Relaxed crystal structures

MnAl3 (P-6m2), no spin, relaxed in r2SCAN:
{"group": "P-6m2", "cell": {"a": 7.724, "c": 7.772}, "sites": [["Mn", "3j", 0.1226, 0.8774, 0], ["Mn", "3k", 0.8781, 0.1219, 0.5], ["Mn", "1d", "1/3", "2/3", 0.5], ["Al", "1e", "2/3", "1/3", 0], ["Al", "2g", 0, 0, 0.2499], ["Al", "3j", 0.4598, 0.5402, 0], ["Al", "3k", 0.5338, 0.4662, 0.5], ["Al", "6n", 0.8158, 0.1842, 0.1941], ["Al", "6n", 0.195, 0.805, 0.3054]]}

MnCuGa (Imma), relaxed in r2SCAN:
{"group": "Imma", "cell": {"a": 4.973, "b": 4.899, "c": 6.817}, "sites": [["Mn", "4e", 0, 0.25, 0.1264], ["Cu", "4b", 0, 0, 0.5], ["Ga", "4d", 0.25, 0.25, 0.75]]}

MnFeGa2 (P4/mmm), relaxed in r2SCAN:
{"group": "P4/mmm", "cell": {"a": 2.691, "c": 7.437}, "sites": [["Mn", "1a", 0, 0, 0], ["Fe", "1b", 0, 0, 0.5], ["Ga", "2h", 0.5, 0.5, 0.2534]]}
